Relaxed structures: C2221 Y3TaO7(010) on Immm LiC(011)

1 cell of Y3TaO7(010) on 4 of LiC(011), with [001] along [100]; the film is strained by −3.5% and −3.6% in the plane and +2.4% along its normal. The learned potential PET-MAD placed the film on the substrate, for up to three pairs of terminations. DFT then relaxed up to 6 Å on each side of the interface, with the rest of the substrate held and the rest of the film rigid, and the same atoms of each slab alone.

The interface (48 C, 48 Li, 56 O, 8 Ta and 24 Y atoms), relaxed in r2SCAN+rVV10:
184
Lattice="-7.1636 0 0 0 -7.1802 0 0 0 57.6" pbc="T T F"
Li -3.582 -5.929 6.884
Li -0.001 -5.929 6.884
Li -5.373 -2.339 6.884
Li -1.791 -2.339 6.884
C -3.583 -3.839 7.264
C -0.001 -3.839 7.264
C -5.374 -0.249 7.264
C -1.792 -0.249 7.264
C -5.372 -6.547 8.147
C -1.79 -6.547 8.147
C -7.163 -2.957 8.147
C -3.581 -2.957 8.147
Li -5.369 -4.415 8.626
Li -1.788 -4.415 8.626
Li -7.16 -0.825 8.626
Li -3.578 -0.825 8.626
Li -5.374 -6.31 10.338
Li -1.793 -6.31 10.338
Li -3.583 -2.72 10.338
Li -0.002 -2.72 10.338
C -5.377 -4.161 10.817
C -1.795 -4.161 10.817
C -3.586 -0.571 10.817
C -0.004 -0.571 10.817
C -3.582 -6.912 11.741
C 0 -6.912 11.741
C -5.373 -3.322 11.741
C -1.791 -3.322 11.741
Li -3.582 -4.774 12.208
Li 0 -4.774 12.208
Li -5.373 -1.183 12.208
Li -1.791 -1.183 12.208
Li -3.582 -6.665 13.916
Li 0 -6.665 13.916
Li -5.373 -3.075 13.916
Li -1.791 -3.075 13.916
C -3.582 -4.527 14.383
C 0 -4.527 14.383
C -5.373 -0.936 14.383
C -1.791 -0.936 14.383
C -3.582 -3.688 15.312
C 0 -3.688 15.312
C -5.373 -0.098 15.312
C -1.791 -0.098 15.312
Li -5.373 -5.139 15.779
Li -1.791 -5.139 15.779
Li -3.582 -1.549 15.779
Li 0 -1.549 15.779
Li -5.373 -7.031 17.488
Li -1.791 -7.031 17.488
Li -3.582 -3.441 17.488
Li 0 -3.441 17.488
C -5.373 -4.892 17.955
C -1.791 -4.892 17.955
C -3.582 -1.302 17.955
C 0 -1.302 17.955
C -5.373 -4.053 18.884
C -1.791 -4.053 18.884
C -3.582 -0.463 18.884
C 0 -0.463 18.884
Li -3.582 -5.504 19.351
Li 0 -5.504 19.351
Li -5.373 -1.914 19.351
Li -1.791 -1.914 19.351
Li -5.373 -3.806 21.059
Li -1.791 -3.806 21.059
Li -3.582 -0.216 21.059
Li 0 -0.216 21.059
C -3.582 -5.257 21.526
C 0 -5.257 21.526
C -5.373 -1.667 21.526
C -1.791 -1.667 21.526
C -0.041 -4.384 22.414
C -3.535 -4.438 22.47
C -5.35 -0.83 22.459
C -1.805 -0.844 22.464
Li -1.797 -5.934 22.947
Li -5.387 -5.8 22.927
Li -7.155 -2.267 22.886
Li -3.588 -2.294 22.977
Li -0.107 -4.202 24.501
Li -3.325 -4.236 24.684
Li -1.783 -0.779 24.659
Li -5.292 -0.593 24.696
C -7.146 -2.099 25.032
C -5.357 -5.434 25.073
C -1.726 -5.725 25.156
C -3.592 -2.06 25.184
Li -5.405 -3.109 25.902
C -7.091 -1.203 25.9
C -1.527 -4.899 26.077
Li -7.115 -6.374 26.29
C -5.018 -5.604 26.265
C -3.728 -1.424 26.253
Li -3.132 -6.552 26.623
Li -0.651 -3.161 27.258
O -5.944 -3.227 27.588
Y -5.168 -1.518 28.555
Y -5.24 -4.846 28.732
O -5.238 -6.815 29.628
O -3.227 -4.727 29.719
O -3.201 -1.626 29.716
O -0.082 -1.616 29.749
O -0.068 -4.765 29.809
O -5.211 -3.136 30.274
Ta -7.055 -3.162 30.92
Ta -3.362 -3.167 30.904
Y -6.929 -6.834 31.095
Y -3.533 -6.785 31.112
O -1.636 -3.161 31.781
O -1.645 -6.763 32.261
O -3.661 -4.583 32.318
O -3.682 -1.755 32.32
O -6.778 -1.74 32.337
O -6.744 -4.523 32.376
O -5.228 -6.758 32.469
Y -1.614 -4.829 33.475
Y -1.65 -1.511 33.485
Y -5.199 -5.048 33.862
Y -5.232 -1.287 33.866
O -1.635 -3.17 34.888
O -3.165 -5.359 35.025
O -0.059 -5.306 35.042
O -5.214 -3.168 34.976
O -3.201 -1.03 35.043
O -0.106 -0.984 35.026
O -5.216 -6.761 35.587
Ta -7.008 -6.759 36.355
Ta -3.423 -6.763 36.357
Y -7.007 -3.224 36.356
Y -3.424 -3.114 36.357
O -1.634 -6.762 37.132
O -3.683 -5.357 37.688
O -6.789 -5.304 37.667
O -1.633 -3.168 37.738
O -6.741 -0.977 37.69
O -3.647 -1.034 37.669
O -5.217 -3.169 37.827
Y -1.656 -5.088 38.851
Y -1.61 -1.25 38.853
Y -5.239 -4.841 39.216
Y -5.192 -1.499 39.221
O -1.635 -6.76 40.246
O -5.214 -6.758 40.334
O -3.201 -4.62 40.401
O -0.106 -4.574 40.384
O -3.165 -1.769 40.383
O -0.059 -1.716 40.4
O -5.216 -3.171 40.945
Y -7.007 -6.814 41.714
Y -3.424 -6.705 41.715
Ta -7.008 -3.169 41.713
Ta -3.423 -3.173 41.715
O -1.634 -3.172 42.49
O -6.741 -4.567 43.047
O -3.647 -4.624 43.027
O -3.683 -1.766 43.046
O -6.789 -1.714 43.025
O -1.633 -6.758 43.096
O -5.217 -6.759 43.185
Y -1.613 -4.881 44.231
Y -1.65 -1.459 44.227
Y -5.198 -5.09 44.59
Y -5.23 -1.248 44.586
O -1.633 -3.168 45.65
O -3.168 -5.375 45.726
O -0.069 -5.337 45.739
O -3.194 -0.997 45.737
O -0.101 -0.958 45.721
O -5.215 -3.168 45.849
O -5.213 -6.761 46.262
Y -7.099 -3.211 47.019
Y -3.331 -3.137 47.018
Ta -6.931 -6.771 47.147
Ta -3.493 -6.755 47.15
O -1.632 -6.765 47.784
O -6.808 -5.204 48.316
O -3.63 -5.199 48.312
O -6.794 -1.147 48.306
O -3.623 -1.141 48.318
O -1.634 -3.174 48.553
Y -1.639 -5.179 49.388
Y -1.625 -1.169 49.388
O -1.632 -6.764 50.713

The strained slab of C2221 Y3TaO7(010) alone (56 O, 8 Ta and 24 Y atoms), relaxed in r2SCAN+rVV10:
88
Lattice="-7.1636 0 0 0 -7.1802 0 0 0 38.4" pbc="T T F"
O -5.216 -3.163 7.537
Y -5.22 -4.755 8.84
Y -5.212 -1.571 8.84
O -5.216 -6.753 9.721
O -3.227 -4.722 9.926
O -0.047 -4.723 9.93
O -3.221 -1.601 9.93
O -0.04 -1.603 9.926
O -5.216 -3.163 10.444
Ta -7.069 -3.165 11.094
Ta -3.362 -3.162 11.094
Y -6.909 -6.764 11.234
Y -3.522 -6.744 11.234
O -1.634 -3.162 11.959
O -1.634 -6.752 12.399
O -6.75 -4.553 12.514
O -3.662 -4.566 12.51
O -6.77 -1.755 12.509
O -3.68 -1.768 12.513
O -5.216 -6.751 12.606
Y -1.621 -4.828 13.648
Y -1.648 -1.496 13.646
Y -5.201 -5.045 14.027
Y -5.23 -1.278 14.026
O -5.215 -3.16 15.14
O -1.636 -3.162 15.052
O -3.166 -5.351 15.19
O -0.06 -5.298 15.206
O -3.202 -1.022 15.208
O -0.107 -0.976 15.191
O -5.217 -6.753 15.752
Ta -7.009 -6.751 16.519
Ta -3.424 -6.755 16.522
Y -7.008 -3.216 16.52
Y -3.425 -3.107 16.522
O -1.635 -6.755 17.297
O -6.79 -5.296 17.832
O -3.648 -1.026 17.834
O -3.684 -5.349 17.853
O -1.634 -3.16 17.902
O -6.742 -0.969 17.854
O -5.218 -3.162 17.991
Y -1.657 -5.08 19.015
Y -1.611 -1.242 19.017
Y -5.24 -4.833 19.381
Y -5.193 -1.491 19.386
O -1.636 -6.752 20.41
O -5.215 -6.751 20.498
O -0.107 -4.566 20.549
O -3.166 -1.761 20.548
O -3.202 -4.612 20.566
O -0.06 -1.708 20.564
O -5.217 -3.163 21.11
Y -7.008 -6.806 21.878
Y -3.425 -6.697 21.88
Ta -7.009 -3.161 21.877
Ta -3.424 -3.165 21.88
O -1.635 -3.164 22.655
O -6.742 -4.559 23.212
O -3.648 -4.616 23.192
O -3.684 -1.759 23.211
O -6.79 -1.706 23.19
O -5.218 -6.752 23.349
O -1.634 -6.75 23.26
Y -1.615 -4.873 24.395
Y -1.651 -1.451 24.391
Y -5.199 -5.082 24.755
Y -5.231 -1.24 24.75
O -1.634 -3.16 25.815
O -3.169 -5.367 25.891
O -0.07 -5.329 25.903
O -3.195 -0.989 25.902
O -0.102 -0.95 25.885
O -5.216 -3.161 26.013
O -5.214 -6.753 26.426
Y -7.1 -3.203 27.184
Y -3.333 -3.129 27.183
Ta -6.932 -6.763 27.311
Ta -3.494 -6.747 27.314
O -1.633 -6.757 27.948
O -6.809 -5.196 28.481
O -3.631 -5.191 28.476
O -6.795 -1.139 28.471
O -3.624 -1.133 28.483
O -1.635 -3.166 28.717
Y -1.64 -5.172 29.553
Y -1.625 -1.161 29.553
O -1.633 -6.756 30.878
